Relaxed structures: P63/mmc WSe2(0001) on Fm-3m NaF(100)

8 cells of WSe2(0001) on 7 of NaF(100), with [11-20] along [011]; the film is strained by −1.6% and −2.6% in the plane and +1.3% along its normal. The learned potential PET-MAD placed the film on the substrate, for up to three pairs of terminations. DFT then relaxed up to 6 Å on each side of the interface, with the rest of the substrate held and the rest of the film rigid, and the same atoms of each slab alone.

The interface (56 F, 56 Na, 64 Se and 32 W atoms), relaxed in r2SCAN+rVV10:
208
Lattice="3.2144 0 0 0 22.5007 0 0 0 56" pbc="T T F"
F 0.002 -0.002 6.729
F 0.002 3.213 6.729
F 0.002 6.427 6.729
F 0.002 9.641 6.729
F 0.002 12.856 6.729
F 0.002 16.07 6.729
F 0.002 19.285 6.729
Na 1.608 1.605 6.765
Na 1.608 4.819 6.765
Na 1.608 8.033 6.765
Na 1.608 11.248 6.765
Na 1.608 14.462 6.765
Na 1.608 17.676 6.765
Na 1.608 20.891 6.765
Na 0.006 0.003 9.039
F 1.615 1.611 9.045
Na 0.006 3.217 9.039
F 1.615 4.825 9.045
Na 0.006 6.432 9.039
F 1.615 8.04 9.045
Na 0.006 9.646 9.039
F 1.615 11.254 9.045
Na 0.006 12.86 9.039
F 1.615 14.468 9.045
Na 0.006 16.075 9.039
F 1.615 17.683 9.045
Na 0.006 19.289 9.039
F 1.615 20.897 9.045
F 0 0 11.333
Na 1.607 1.607 11.333
F 0 3.214 11.333
Na 1.607 4.822 11.333
F 0 6.429 11.333
Na 1.607 8.036 11.333
F 0 9.643 11.333
Na 1.607 11.25 11.333
F 0 12.858 11.333
Na 1.607 14.465 11.333
F 0 16.072 11.333
Na 1.607 17.679 11.333
F 0 19.286 11.333
Na 1.607 20.893 11.333
Na 0 0 13.606
F 1.607 1.607 13.606
Na 0 3.214 13.606
F 1.607 4.822 13.606
Na 0 6.429 13.606
F 1.607 8.036 13.606
Na 0 9.643 13.606
F 1.607 11.25 13.606
Na 0 12.858 13.606
F 1.607 14.465 13.606
Na 0 16.072 13.606
F 1.607 17.679 13.606
Na 0 19.286 13.606
F 1.607 20.893 13.606
F 0 0 15.879
Na 1.607 1.607 15.879
F 0 3.214 15.879
Na 1.607 4.822 15.879
F 0 6.429 15.879
Na 1.607 8.036 15.879
F 0 9.643 15.879
Na 1.607 11.25 15.879
F 0 12.858 15.879
Na 1.607 14.465 15.879
F 0 16.072 15.879
Na 1.607 17.679 15.879
F 0 19.286 15.879
Na 1.607 20.893 15.879
Na 3.214 0.001 18.168
F 1.607 1.608 18.168
Na 0 3.216 18.17
F 1.607 4.824 18.169
Na 3.214 6.431 18.17
F 1.607 8.039 18.168
Na 3.214 9.646 18.169
F 1.606 11.253 18.167
Na 3.213 12.86 18.167
F 1.606 14.467 18.165
Na 3.214 16.074 18.166
F 1.606 17.681 18.165
Na 3.214 19.287 18.166
F 1.607 20.895 18.166
F 3.211 16.077 20.45
F 3.212 -0.001 20.455
Na 1.606 1.607 20.458
F 0 3.216 20.459
Na 1.607 4.826 20.46
F 3.212 6.435 20.459
Na 1.603 8.044 20.459
F 3.211 9.653 20.457
Na 1.604 11.26 20.458
F 3.212 12.867 20.453
Na 1.604 14.472 20.455
Na 1.605 17.682 20.454
F 3.212 19.287 20.451
Na 1.605 20.893 20.456
F 1.582 1.599 22.745
Na 3.2 3.212 22.738
F 1.609 4.825 22.746
Na 3.204 6.439 22.742
F 1.586 8.053 22.745
Na 3.207 9.662 22.738
F 1.612 11.272 22.747
Na 3.213 12.875 22.733
F 1.599 14.48 22.746
Na 3.205 16.08 22.727
F 1.6 17.68 22.745
Na 3.213 19.284 22.73
F 1.608 20.884 22.747
Na 3.201 22.493 22.737
Se 0.782 16.137 25.84
Se 2.391 18.97 25.846
Se 2.394 2.108 25.911
Se 0.779 4.904 25.932
Se 2.394 7.695 25.925
Se 0.781 10.494 25.894
Se 2.391 13.309 25.86
Se 0.78 21.796 25.875
W 0.783 14.271 27.538
W 2.389 17.088 27.525
W 0.783 19.905 27.541
W 2.389 0.218 27.576
W 0.785 3.028 27.613
W 2.389 5.835 27.627
W 0.785 8.644 27.609
W 2.389 11.456 27.571
Se 2.391 13.346 29.238
Se 0.782 16.151 29.219
Se 2.391 18.953 29.225
Se 2.392 2.068 29.293
Se 0.781 4.889 29.316
Se 2.393 7.714 29.308
Se 0.782 10.535 29.275
Se 0.782 21.757 29.254
Se 2.384 0.214 32.526
Se 0.776 3.026 32.526
Se 2.384 5.839 32.526
Se 0.776 8.652 32.526
Se 2.384 11.464 32.526
Se 0.776 14.277 32.526
Se 2.384 17.089 32.526
Se 0.776 19.902 32.526
W 2.384 2.085 34.217
W 0.777 4.897 34.217
W 2.384 7.71 34.217
W 0.777 10.523 34.217
W 2.384 13.335 34.217
W 0.777 16.148 34.217
W 2.384 18.96 34.217
W 0.777 21.773 34.217
Se 2.383 0.214 35.908
Se 0.776 3.027 35.908
Se 2.383 5.84 35.908
Se 0.776 8.652 35.908
Se 2.383 11.465 35.908
Se 0.776 14.277 35.908
Se 2.383 17.09 35.908
Se 0.776 19.903 35.908
Se 2.382 2.084 39.155
Se 0.775 4.897 39.155
Se 2.382 7.709 39.155
Se 0.775 10.522 39.155
Se 2.382 13.335 39.155
Se 0.775 16.147 39.155
Se 2.382 18.96 39.155
Se 0.775 21.772 39.155
W 2.382 0.213 40.845
W 0.774 3.026 40.845
W 2.382 5.838 40.845
W 0.774 8.651 40.845
W 2.382 11.463 40.845
W 0.774 14.276 40.845
W 2.382 17.089 40.845
W 0.774 19.901 40.845
Se 2.383 2.084 42.534
Se 0.776 4.896 42.534
Se 2.383 7.709 42.534
Se 0.776 10.521 42.534
Se 2.383 13.334 42.534
Se 0.776 16.147 42.534
Se 2.383 18.959 42.534
Se 0.776 21.772 42.534
Se 2.387 0.205 45.852
Se 0.78 3.017 45.852
Se 2.387 5.83 45.852
Se 0.78 8.642 45.852
Se 2.387 11.455 45.852
Se 0.78 14.268 45.852
Se 2.387 17.08 45.852
Se 0.78 19.893 45.852
W 2.387 2.077 47.539
W 0.779 4.889 47.539
W 2.387 7.702 47.539
W 0.779 10.514 47.539
W 2.387 13.327 47.539
W 0.779 16.14 47.539
W 2.387 18.952 47.539
W 0.779 21.765 47.539
Se 2.389 0.205 49.23
Se 0.781 3.017 49.23
Se 2.389 5.83 49.23
Se 0.781 8.643 49.23
Se 2.389 11.455 49.23
Se 0.781 14.268 49.23
Se 2.389 17.08 49.23
Se 0.781 19.893 49.23

The strained slab of P63/mmc WSe2(0001) alone (64 Se and 32 W atoms), relaxed in r2SCAN+rVV10:
96
Lattice="3.2144 0 0 0 22.5007 0 0 0 38.4" pbc="T T F"
Se 2.382 2.085 7.513
Se 0.775 4.898 7.513
Se 2.382 7.71 7.513
Se 0.775 10.523 7.513
Se 2.382 13.336 7.513
Se 0.775 16.148 7.513
Se 2.382 18.961 7.513
Se 0.775 21.773 7.513
W 2.383 0.214 9.203
W 0.776 3.027 9.203
W 2.383 5.84 9.203
W 0.775 8.652 9.203
W 2.383 11.465 9.203
W 0.775 14.277 9.203
W 2.383 17.09 9.203
W 0.775 19.902 9.203
Se 2.383 2.086 10.895
Se 0.775 4.898 10.894
Se 2.383 7.711 10.894
Se 0.775 10.523 10.895
Se 2.383 13.336 10.895
Se 0.775 16.149 10.895
Se 2.383 18.961 10.895
Se 0.775 21.774 10.895
Se 2.377 0.217 14.195
Se 0.77 3.03 14.195
Se 2.377 5.842 14.195
Se 0.77 8.655 14.195
Se 2.377 11.467 14.195
Se 0.77 14.28 14.195
Se 2.377 17.092 14.195
Se 0.77 19.905 14.195
W 2.377 2.088 15.886
W 0.77 4.901 15.886
W 2.377 7.713 15.886
W 0.77 10.526 15.886
W 2.377 13.338 15.886
W 0.77 16.151 15.886
W 2.377 18.964 15.886
W 0.77 21.776 15.886
Se 2.377 0.218 17.577
Se 0.769 3.03 17.577
Se 2.377 5.843 17.577
Se 0.769 8.655 17.577
Se 2.377 11.468 17.577
Se 0.769 14.281 17.577
Se 2.377 17.093 17.577
Se 0.769 19.906 17.577
Se 2.376 2.087 20.824
Se 0.768 4.9 20.824
Se 2.376 7.713 20.824
Se 0.768 10.525 20.824
Se 2.376 13.338 20.824
Se 0.768 16.15 20.824
Se 2.376 18.963 20.824
Se 0.768 21.776 20.824
W 2.375 0.216 22.514
W 0.768 3.029 22.514
W 2.375 5.841 22.514
W 0.768 8.654 22.514
W 2.375 11.467 22.514
W 0.768 14.279 22.514
W 2.375 17.092 22.514
W 0.768 19.904 22.514
Se 2.377 2.087 24.203
Se 0.769 4.899 24.203
Se 2.377 7.712 24.203
Se 0.769 10.525 24.203
Se 2.377 13.337 24.203
Se 0.769 16.15 24.203
Se 2.377 18.962 24.203
Se 0.769 21.775 24.203
Se 2.38 0.208 27.521
Se 0.773 3.02 27.521
Se 2.38 5.833 27.521
Se 0.773 8.646 27.521
Se 2.38 11.458 27.521
Se 0.773 14.271 27.521
Se 2.38 17.083 27.521
Se 0.773 19.896 27.521
W 2.38 2.08 29.208
W 0.773 4.892 29.208
W 2.38 7.705 29.208
W 0.773 10.518 29.208
W 2.38 13.33 29.208
W 0.773 16.143 29.208
W 2.38 18.955 29.208
W 0.773 21.768 29.208
Se 2.382 0.208 30.899
Se 0.775 3.021 30.899
Se 2.382 5.833 30.899
Se 0.775 8.646 30.899
Se 2.382 11.458 30.899
Se 0.775 14.271 30.899
Se 2.382 17.084 30.899
Se 0.775 19.896 30.899
